Relaxed structures: Ia-3 Ho2O3(110) on F-43m BN(110)

1 cell of Ho2O3(110) on 8 of BN(110), with [1-11] along [1-1-2]; the film is strained by −2.7% and −2.7% in the plane and +2.7% along its normal. The learned potential PET-MAD placed the film on the substrate, for up to three pairs of terminations. DFT then relaxed up to 6 Å on each side of the interface, with the rest of the substrate held and the rest of the film rigid, and the same atoms of each slab alone.

The interface (88 B, 40 Ho, 88 N and 60 O atoms), relaxed in r2SCAN+rVV10:
276
Lattice="5.1061 7.2211 0 -5.1061 7.2211 0 0 0 46.08" pbc="T T F"
N -1.277 2.765 6.918
N 1.276 2.765 6.918
N -3.83 6.375 6.918
N -1.277 6.375 6.918
N 1.276 6.375 6.918
N 3.829 6.375 6.918
N -1.277 9.986 6.918
N 1.276 9.986 6.918
B 0 3.421 7.137
B -2.554 7.031 7.137
B -0.001 7.031 7.137
B 2.553 7.031 7.137
B -2.554 10.642 7.137
B -0.001 10.642 7.137
B 2.553 10.642 7.137
B -0.001 14.253 7.137
B -1.277 5.412 8.141
B 1.276 5.412 8.141
B -3.83 9.022 8.141
B -1.277 9.022 8.141
B 1.276 9.022 8.141
B 3.829 9.022 8.141
B -1.277 12.633 8.141
B 1.276 12.633 8.141
N 0 0.923 8.159
N -2.553 4.534 8.159
N 0 4.534 8.159
N 2.553 4.534 8.159
N -2.553 8.144 8.159
N 0 8.144 8.159
N 2.553 8.144 8.159
N 0 11.755 8.159
N -1.277 2.706 9.466
N 1.276 2.706 9.466
B 0 3.607 9.482
N -3.83 6.317 9.466
N -1.277 6.317 9.466
N 1.276 6.317 9.466
N 3.829 6.317 9.466
B -2.553 7.217 9.482
B 0 7.217 9.482
B 2.553 7.217 9.482
N -1.277 9.928 9.466
N 1.276 9.928 9.466
B -2.553 10.828 9.482
B 0 10.828 9.482
B 2.553 10.828 9.482
B 0 14.439 9.482
N 0 0.903 10.734
B -1.277 1.805 10.734
B 1.277 1.805 10.734
N -2.553 4.513 10.734
N 0 4.513 10.734
N 2.553 4.513 10.734
B -3.83 5.416 10.734
B -1.277 5.416 10.734
B 1.276 5.416 10.734
B 3.83 5.416 10.734
N -2.553 8.124 10.734
N 0 8.124 10.734
N 2.553 8.124 10.734
B -1.276 9.026 10.734
B 1.276 9.026 10.734
N 0 11.734 10.734
B 0 0 12.011
N -1.276 2.708 12.011
N 1.276 2.708 12.011
B -2.553 3.611 12.011
B 0 3.611 12.011
B 2.553 3.611 12.011
N -3.83 6.319 12.011
N -1.276 6.319 12.011
N 1.276 6.319 12.011
N 3.83 6.319 12.011
B -2.553 7.221 12.011
B 0 7.221 12.011
B 2.553 7.221 12.011
N -1.276 9.929 12.011
N 1.276 9.929 12.011
B 0 10.832 12.011
N 0 0.903 13.287
B -1.277 1.805 13.287
B 1.277 1.805 13.287
N -2.553 4.513 13.287
N 0 4.513 13.287
N 2.553 4.513 13.287
B -3.83 5.416 13.287
B -1.277 5.416 13.287
B 1.276 5.416 13.287
B 3.83 5.416 13.287
N -2.553 8.124 13.287
N 0 8.124 13.287
N 2.553 8.124 13.287
B -1.276 9.026 13.287
B 1.276 9.026 13.287
N 0 11.734 13.287
B 0 0 14.564
N -1.276 2.708 14.564
N 1.276 2.708 14.564
B -2.553 3.611 14.564
B 0 3.611 14.564
B 2.553 3.611 14.564
N -3.83 6.319 14.564
N -1.276 6.319 14.564
N 1.276 6.319 14.564
N 3.83 6.319 14.564
B -2.553 7.221 14.564
B 0 7.221 14.564
B 2.553 7.221 14.564
N -1.276 9.929 14.564
N 1.276 9.929 14.564
B 0 10.832 14.564
N 0 0.903 15.84
B -1.277 1.805 15.84
B 1.276 1.805 15.84
N -2.553 4.513 15.84
N 0 4.513 15.84
N 2.553 4.513 15.84
B -3.83 5.416 15.84
B -1.277 5.416 15.84
B 1.276 5.416 15.84
B 3.83 5.416 15.84
N -2.553 8.124 15.84
N 0 8.124 15.84
N 2.553 8.124 15.84
B -1.276 9.026 15.84
B 1.276 9.026 15.84
N 0 11.734 15.84
N -1.278 2.702 17.117
N 1.278 2.705 17.101
B -2.548 3.604 17.138
B -0.005 3.596 17.087
B 2.553 3.623 17.147
N -3.828 6.309 17.099
N -1.276 6.31 17.103
N 1.276 6.316 17.114
N 3.825 6.314 17.117
B -2.546 7.206 17.076
B 0.003 7.209 17.089
B 2.555 7.224 17.147
B 5.094 7.206 17.089
N -1.278 9.935 17.12
N 1.28 9.925 17.109
B 0.001 10.818 17.089
N -0.005 0.912 18.383
N -2.548 4.515 18.439
N -0.003 4.516 18.402
B -1.292 5.378 18.419
B 1.287 5.407 18.426
N -0.002 8.147 18.399
N -2.541 8.153 18.388
B -3.828 9.017 18.38
B -1.278 9.048 18.436
B 1.3 9.018 18.415
B 3.816 9.015 18.447
N -0.002 11.747 18.41
B 1.3 12.6 18.386
N 2.547 4.533 18.463
B 3.811 5.42 18.457
N 2.557 8.136 18.459
B -0.015 3.395 19.384
B -0.02 7.049 19.397
B -2.52 7.055 19.371
B -0.029 10.633 19.402
B -0.019 14.286 19.411
N 1.256 2.693 19.59
N 1.226 6.345 19.631
N -3.805 6.403 19.584
N -1.282 6.374 19.637
N 1.253 9.962 19.622
N -1.23 2.723 19.698
N 3.882 6.338 19.692
N -1.269 9.962 19.71
B 2.515 3.563 19.805
B 2.559 7.157 19.814
B 2.586 10.75 19.829
O -2.583 4.078 21.206
O 2.223 4.121 21.213
O 2.408 7.71 21.194
Ho 0.885 12.793 21.636
Ho 0.84 9.328 21.737
Ho 1.036 2.18 21.805
O 0.145 0.309 21.934
Ho 1.026 5.953 21.893
O -0.343 7.641 22.054
O -0.135 11.131 22.334
Ho 3.567 7.829 23.227
O -2.645 9.191 23.413
O -0.304 2.546 23.454
Ho -1.933 3.996 23.469
O -3.112 5.886 23.466
O 2.427 5.992 23.618
Ho -1.813 11.201 23.574
O -0.286 5.404 23.681
O 1.991 9.308 23.662
Ho -1.494 7.346 23.828
Ho 0.973 1.964 25.213
O 4.593 7.441 25.206
O -0.312 11.254 25.181
O 0.014 7.741 25.394
O 2.043 3.832 25.536
Ho -4.08 5.787 25.483
Ho 1.018 5.78 25.455
O -2.559 4.128 25.662
Ho 1.069 9.614 25.715
O -2.782 7.559 25.802
Ho -1.534 11.417 27.095
O 0.085 2.284 27.218
O -0.39 5.576 27.204
O 2.348 6.104 27.255
Ho -1.232 7.599 27.363
Ho 3.942 7.6 27.361
O 2.348 9.091 27.469
O -0.39 9.617 27.522
O 0.079 12.904 27.507
Ho -1.528 3.776 27.631
O -2.77 7.637 28.946
O 2.539 3.829 29.038
Ho 1.068 5.586 29.004
O 2.049 11.356 29.197
Ho 1.024 2.18 29.271
O -0.002 7.443 29.34
Ho 1.023 9.4 29.269
Ho -4.127 5.994 29.534
O 4.614 7.749 29.502
O -0.291 3.941 29.592
Ho -1.53 7.802 30.908
O 1.965 5.896 31.032
O 2.436 9.185 31.017
O -0.3 9.709 31.069
Ho -1.829 3.982 31.176
Ho -1.893 11.201 31.178
O -2.671 6.004 31.336
O -3.142 9.293 31.323
O -0.302 12.696 31.284
Ho 3.58 7.385 31.444
O -0.29 4.029 32.759
Ho 0.984 9.195 32.816
O -0.495 7.441 32.851
O -0.005 0.525 33.011
Ho -4.083 5.792 33.084
Ho 1.024 5.79 33.083
O 2.048 11.056 33.156
Ho 1.062 2.386 33.349
O 2.541 4.14 33.316
O 2.336 7.551 33.407
Ho -1.514 4.196 34.754
O -0.403 12.807 34.841
O -2.754 6.107 34.885
O 0.076 9.519 34.862
Ho -1.157 7.597 35.002
Ho 3.858 7.612 35.023
O -2.76 9.098 35.133
O -0.373 2.394 35.183
O 0.118 5.687 35.195
Ho -1.551 11 35.26
Ho 1.057 12.843 36.649
O -2.579 3.851 36.689
O 2.311 7.651 36.655
O 2.07 4.132 36.925
O -0.044 0.227 37
Ho 1.014 2.158 37.046
Ho 0.998 9.411 36.958
O -0.566 7.744 37.181
Ho 0.957 5.978 37.344
O -0.296 11.191 37.253
Ho 3.483 7.886 38.548
O -0.426 2.509 38.598
O -3.174 5.923 38.669
Ho -1.809 11.237 38.732
Ho -1.942 3.986 38.792
O -2.589 9.261 38.831
O -0.402 5.569 38.993
O 2.622 5.976 39.037
Ho -1.654 7.323 39.008
O 1.878 9.378 38.972

The strained slab of Ia-3 Ho2O3(110) alone (40 Ho and 60 O atoms), relaxed in r2SCAN+rVV10:
100
Lattice="5.1061 7.2211 0 -5.1061 7.2211 0 0 0 32" pbc="T T F"
O 2.34 7.682 7.218
O -2.529 3.874 7.292
O 1.852 4.136 7.414
O -4.879 7.451 7.45
Ho 1.15 12.725 7.383
Ho 1.144 2.177 7.643
Ho 1.094 9.381 7.591
Ho 1.061 6.074 7.802
O -0.422 7.792 7.79
O -0.186 11.234 7.873
Ho 3.676 7.773 8.946
O -0.219 2.455 9.235
O -2.621 9.195 9.243
O -3.087 5.877 9.272
Ho -1.796 11.238 9.315
Ho -1.807 3.975 9.37
O -0.249 5.488 9.536
O 2.474 6.031 9.506
O 2.053 9.291 9.527
Ho -1.447 7.379 9.654
Ho 1.029 1.962 11.05
O 4.659 7.438 11.031
O -0.26 11.253 10.954
O 0.051 7.758 11.225
O 2.092 3.842 11.346
Ho -4.045 5.787 11.303
Ho 1.087 5.804 11.296
O -2.517 4.139 11.518
Ho 1.114 9.62 11.547
O -2.729 7.559 11.619
Ho -1.485 11.419 12.922
O 0.134 2.286 13.044
O -0.34 5.578 13.031
O 2.398 6.106 13.082
Ho -1.182 7.601 13.19
Ho 3.991 7.601 13.188
O 2.397 9.092 13.296
O -0.34 9.619 13.349
O 0.129 12.906 13.334
Ho -1.479 3.778 13.457
Ho 1.118 5.588 14.831
O -2.72 7.639 14.773
O 2.588 3.831 14.865
O 2.099 11.358 15.024
Ho 1.073 2.182 15.098
Ho 1.072 9.402 15.096
O 0.047 7.445 15.167
O 4.664 7.751 15.329
O -0.241 3.943 15.419
Ho -4.077 5.995 15.361
Ho -1.481 7.804 16.735
O 2.485 9.186 16.844
O 2.014 5.898 16.859
O -0.251 9.711 16.896
Ho -1.779 3.983 17.003
Ho -1.844 11.203 17.005
O -0.252 12.698 17.11
O -2.622 6.005 17.163
O -3.093 9.295 17.15
Ho 3.63 7.386 17.27
O -0.241 4.031 18.586
Ho 1.034 9.197 18.643
O -0.446 7.443 18.678
O 0.044 0.527 18.838
Ho -4.034 5.793 18.91
Ho 1.074 5.792 18.91
O 2.098 11.058 18.983
O 2.59 4.142 19.142
Ho 1.112 2.388 19.176
O 2.385 7.553 19.234
Ho -1.464 4.197 20.58
O -2.704 6.109 20.712
O 0.126 9.521 20.689
O -0.353 12.809 20.668
Ho -1.108 7.598 20.829
Ho 3.908 7.614 20.85
O -0.324 2.396 21.01
O 0.168 5.689 21.022
O -2.71 9.1 20.96
Ho -1.502 11.002 21.087
O -2.53 3.853 22.516
O 2.361 7.653 22.482
Ho 1.107 12.845 22.476
O 0.005 0.229 22.827
O 2.119 4.134 22.752
Ho 1.047 9.412 22.785
Ho 1.064 2.16 22.873
O -0.517 7.746 23.007
O -0.247 11.193 23.08
Ho 1.007 5.98 23.171
O -0.376 2.511 24.425
Ho 3.533 7.888 24.375
O -3.125 5.925 24.495
Ho -1.893 3.988 24.619
Ho -1.759 11.238 24.559
O -2.539 9.262 24.658
O -0.353 5.571 24.82
Ho -1.604 7.325 24.835
O 1.927 9.38 24.799
O 2.672 5.978 24.864

The interface (88 B, 40 Ho, 88 N and 60 O atoms), relaxed in r2SCAN+rVV10:
276
Lattice="5.1061 7.2211 0 -5.1061 7.2211 0 0 0 46.08" pbc="T T F"
N -1.277 2.765 6.852
N 1.276 2.765 6.852
N -3.83 6.375 6.852
N -1.277 6.375 6.852
N 1.276 6.375 6.852
N 3.829 6.375 6.852
N -1.277 9.986 6.852
N 1.276 9.986 6.852
B 0 3.421 7.072
B -2.554 7.031 7.072
B -0.001 7.031 7.072
B 2.553 7.031 7.072
B -2.554 10.642 7.072
B -0.001 10.642 7.072
B 2.553 10.642 7.072
B -0.001 14.253 7.072
N 0 0.923 8.093
N -2.553 4.534 8.093
N 0 4.534 8.093
N 2.553 4.534 8.093
B -1.277 5.412 8.075
B 1.276 5.412 8.075
N -2.553 8.144 8.093
N 0 8.144 8.093
N 2.553 8.144 8.093
B -3.83 9.022 8.075
B -1.277 9.022 8.075
B 1.276 9.022 8.075
B 3.829 9.022 8.075
N 0 11.755 8.093
B -1.277 12.633 8.075
B 1.276 12.633 8.075
N -1.277 2.706 9.4
N 1.276 2.706 9.4
B 0 3.607 9.416
N -3.83 6.317 9.4
N -1.277 6.317 9.4
N 1.276 6.317 9.4
N 3.829 6.317 9.4
B -2.553 7.217 9.416
B 0 7.217 9.416
B 2.553 7.217 9.416
N -1.277 9.928 9.4
N 1.276 9.928 9.4
B -2.553 10.828 9.416
B 0 10.828 9.416
B 2.553 10.828 9.416
B 0 14.439 9.416
N 0 0.903 10.669
B -1.277 1.805 10.669
B 1.277 1.805 10.669
N -2.553 4.513 10.669
N 0 4.513 10.669
N 2.553 4.513 10.669
B -3.83 5.416 10.669
B -1.277 5.416 10.669
B 1.276 5.416 10.669
B 3.83 5.416 10.669
N -2.553 8.124 10.669
N 0 8.124 10.669
N 2.553 8.124 10.669
B -1.276 9.026 10.669
B 1.276 9.026 10.669
N 0 11.734 10.669
B 0 0 11.945
N -1.276 2.708 11.945
N 1.276 2.708 11.945
B -2.553 3.611 11.945
B 0 3.611 11.945
B 2.553 3.611 11.945
N -3.83 6.319 11.945
N -1.276 6.319 11.945
N 1.276 6.319 11.945
N 3.83 6.319 11.945
B -2.553 7.221 11.945
B 0 7.221 11.945
B 2.553 7.221 11.945
N -1.276 9.929 11.945
N 1.276 9.929 11.945
B 0 10.832 11.945
N 0 0.903 13.222
B -1.277 1.805 13.222
B 1.277 1.805 13.222
N -2.553 4.513 13.222
N 0 4.513 13.222
N 2.553 4.513 13.222
B -3.83 5.416 13.222
B -1.277 5.416 13.222
B 1.276 5.416 13.222
B 3.83 5.416 13.222
N -2.553 8.124 13.222
N 0 8.124 13.222
N 2.553 8.124 13.222
B -1.276 9.026 13.222
B 1.276 9.026 13.222
N 0 11.734 13.222
B 0 0 14.498
N -1.276 2.708 14.498
N 1.276 2.708 14.498
B -2.553 3.611 14.498
B 0 3.611 14.498
B 2.553 3.611 14.498
N -3.83 6.319 14.498
N -1.276 6.319 14.498
N 1.276 6.319 14.498
N 3.83 6.319 14.498
B -2.553 7.221 14.498
B 0 7.221 14.498
B 2.553 7.221 14.498
N -1.276 9.929 14.498
N 1.276 9.929 14.498
B 0 10.832 14.498
N 0 0.903 15.775
B -1.277 1.805 15.775
B 1.276 1.805 15.775
N -2.553 4.513 15.775
N 0 4.513 15.775
N 2.553 4.513 15.775
B -3.83 5.416 15.775
B -1.277 5.416 15.775
B 1.276 5.416 15.775
B 3.83 5.416 15.775
N -2.553 8.124 15.775
N 0 8.124 15.775
N 2.553 8.124 15.775
B -1.276 9.026 15.775
B 1.276 9.026 15.775
N 0 11.734 15.775
N -1.279 2.703 17.035
N 1.275 2.702 17.042
B 0.011 3.591 17.012
N -1.277 6.32 17.047
N 1.271 6.315 17.039
N 3.822 6.309 17.042
B -0.007 7.212 17.019
B 2.554 7.197 17.01
N 1.27 9.93 17.043
B -0.012 10.834 17.033
B 2.548 10.829 17.021
B 2.543 3.604 17.075
N -3.832 6.326 17.053
B -5.104 7.218 17.083
B -2.564 7.232 17.082
N -1.281 9.928 17.056
N 0.002 4.532 18.316
N -2.557 4.55 18.322
B -1.274 5.417 18.333
B 1.293 5.381 18.346
B 3.804 5.391 18.347
N 0.004 8.141 18.34
N 2.554 8.138 18.336
B 1.275 9.016 18.344
B 3.853 8.987 18.321
N 0.001 11.762 18.344
N -0.006 0.895 18.38
N 2.537 4.506 18.373
B -3.824 5.465 18.386
N -2.549 8.147 18.397
B -3.848 8.998 18.39
B -1.296 9.031 18.374
B 0.011 3.429 19.31
B 0.025 7.029 19.328
B 2.542 7.026 19.324
B 2.523 10.695 19.322
B 0.008 10.685 19.364
N -1.302 2.79 19.523
N 1.204 2.726 19.591
N -3.782 6.299 19.63
N -1.223 6.33 19.564
N 3.794 6.324 19.551
N 1.278 6.368 19.582
N -1.247 9.977 19.598
N 1.283 9.984 19.593
B 2.476 3.525 19.74
B -2.548 7.182 19.705
B 0.039 14.292 19.774
O -2.374 7.793 21.141
O -0.082 0.357 21.181
O 2.405 4.017 21.172
Ho 3.575 9.218 21.615
Ho 3.475 5.824 21.738
Ho -1.587 5.764 21.765
Ho -1.123 9.646 21.868
O -2.359 3.876 22.015
O 2.287 7.669 22.032
O -0.155 11.582 22.066
Ho -3.865 7.841 23.021
O -0.03 5.716 23.209
O -0.201 2.291 23.308
Ho 1.273 3.965 23.49
O 0.3 9.236 23.523
O -2.79 6.061 23.621
O -2.478 9.42 23.649
Ho 1.255 11.243 23.592
O 2.727 5.543 23.87
Ho 1.309 7.352 23.892
Ho -1.281 5.557 25.195
O -4.75 7.479 25.227
O -0.152 11.39 25.347
Ho -0.885 2.145 25.438
O -2.467 3.674 25.381
Ho -1.002 9.389 25.423
O 0.378 4.057 25.525
O -0.174 7.369 25.641
O 2.617 7.899 25.588
Ho 3.846 5.993 25.723
O -2.522 9.346 27.022
O -2.32 5.933 27.114
Ho 1.316 11.397 27.081
O 2.297 5.627 27.273
Ho -3.835 7.582 27.347
Ho 1.27 7.583 27.345
O 0.245 9.54 27.416
O -0.244 2.013 27.578
Ho 1.227 3.768 27.61
O -0.043 13.042 27.669
Ho -1.282 9.181 28.984
O -0.053 7.274 29.145
O 2.683 7.798 29.093
O 2.213 11.087 29.108
Ho -1.645 5.782 29.255
Ho 3.525 5.78 29.252
O -0.054 4.287 29.36
O -2.895 7.69 29.399
O -2.424 10.98 29.412
Ho -1.278 2.377 29.52
O -0.043 12.954 30.835
Ho 1.232 7.788 30.893
O -0.248 9.542 30.927
O 0.242 2.015 31.088
Ho 1.27 3.97 31.16
O 2.296 5.927 31.232
Ho 1.272 11.193 31.16
O -2.318 5.622 31.392
Ho -3.796 7.376 31.426
O 2.584 9.432 31.483
Ho 3.819 5.566 32.799
O -0.142 4.186 32.908
O 0.332 7.477 32.921
O -2.51 10.879 32.959
Ho -0.984 2.163 33.066
Ho -0.917 9.383 33.065
O 4.964 7.366 33.226
O -2.511 7.893 33.173
O 0.327 11.3 33.211
Ho -1.281 5.986 33.334
Ho 1.326 4.175 34.744
O 2.573 9.358 34.661
O 2.8 5.923 34.774
O -2.808 5.632 34.935
Ho -3.817 7.588 34.994
Ho 1.262 7.579 34.989
O 0.249 2.318 35.051
Ho 1.213 10.986 35.24
O -0.057 5.814 35.336
O -0.269 9.231 35.261
Ho -1.244 1.964 36.655
O 2.223 3.859 36.805
O 5.055 7.274 36.771
O -2.439 7.811 36.808
Ho -1.575 5.806 37.004
Ho 3.484 5.765 36.953
O 2.197 7.685 37.045
O -2.428 3.77 37.065
O -0.028 11.463 37.086
Ho -1.236 9.554 37.373
O 0.006 5.798 38.496
Ho -3.865 7.845 38.55
O -0.247 2.349 38.56
Ho 1.345 11.191 38.704
Ho 1.286 3.944 38.781
O -3.03 5.919 38.943
O 0.417 9.253 38.925
Ho 1.353 7.306 38.981
O 2.793 5.679 39.067
O -2.571 9.451 39.119

The strained slab of Ia-3 Ho2O3(110) alone (40 Ho and 60 O atoms), relaxed in r2SCAN+rVV10:
100
Lattice="5.1061 7.2211 0 -5.1061 7.2211 0 0 0 32" pbc="T T F"
O -2.175 7.783 7.243
O -0.084 0.126 7.296
Ho -1.319 1.891 7.27
O 2.204 3.958 7.28
O -2.264 3.821 7.447
Ho -1.526 5.81 7.535
Ho 3.474 5.778 7.492
O 2.279 7.733 7.608
Ho -1.321 9.693 7.724
O -0.124 11.531 7.665
Ho -3.818 7.783 8.902
O 0.005 5.759 8.967
O -0.228 2.316 9.057
O 0.265 9.239 9.23
Ho 1.328 11.159 9.179
Ho 1.298 3.985 9.272
O -2.731 5.922 9.307
O 2.808 5.635 9.553
Ho 1.347 7.407 9.579
O -2.482 9.469 9.58
Ho -1.242 5.561 10.95
O -4.69 7.481 11.009
O -0.061 11.419 11.014
O -2.447 3.665 11.078
Ho -0.859 2.164 11.199
Ho -0.923 9.414 11.188
O 0.364 4.094 11.34
O 2.658 7.902 11.305
O -0.104 7.378 11.361
Ho 3.906 5.997 11.45
O -2.465 9.35 12.764
Ho 1.373 11.401 12.823
O -2.263 5.937 12.856
O 2.354 5.631 13.015
Ho -3.778 7.587 13.089
Ho 1.327 7.587 13.087
O 0.302 9.544 13.159
O -0.187 2.017 13.321
Ho 1.284 3.773 13.352
O 0.014 13.046 13.411
Ho -1.225 9.185 14.726
O 2.74 7.803 14.835
O 0.004 7.278 14.887
O 2.27 11.091 14.85
Ho -1.588 5.787 14.997
Ho 3.582 5.785 14.994
O 0.003 4.291 15.102
O -2.838 7.695 15.142
O -2.367 10.984 15.154
Ho -1.221 2.382 15.262
Ho 1.289 7.793 16.635
O 0.014 12.959 16.578
O -0.191 9.546 16.67
O 0.299 2.02 16.83
Ho 1.327 3.975 16.902
Ho 1.329 11.197 16.902
O 2.353 5.931 16.974
O -2.261 5.626 17.134
Ho -3.739 7.38 17.168
O 2.641 9.437 17.225
Ho 3.876 5.57 18.541
O -0.085 4.19 18.65
O 0.389 7.482 18.664
O -2.453 10.883 18.701
Ho -0.927 2.167 18.809
Ho -0.86 9.388 18.807
O -2.454 7.897 18.915
O -0.085 0.149 18.968
O 0.384 11.304 18.953
Ho -1.224 5.99 19.076
O 2.63 9.362 20.404
Ho 1.383 4.179 20.486
O 2.857 5.927 20.516
O -2.751 5.636 20.677
Ho -3.76 7.593 20.737
Ho 1.319 7.583 20.731
O 0.306 2.323 20.794
O -0.212 9.235 21.003
Ho 1.27 10.991 20.982
O 0 5.818 21.078
Ho -1.187 1.969 22.397
O 0.006 0.057 22.513
O 2.28 3.864 22.547
O -2.382 7.816 22.55
Ho -1.517 5.81 22.747
Ho 3.541 5.769 22.696
O -2.371 3.774 22.807
O 2.254 7.69 22.787
O 0.029 11.467 22.828
Ho -1.179 9.558 23.115
O 0.063 5.802 24.238
O -0.19 2.354 24.302
Ho -3.808 7.849 24.292
Ho 1.402 11.196 24.446
Ho 1.343 3.948 24.523
O -2.973 5.923 24.685
Ho 1.41 7.31 24.723
O 0.474 9.258 24.667
O 2.85 5.683 24.809
O -2.514 9.455 24.861
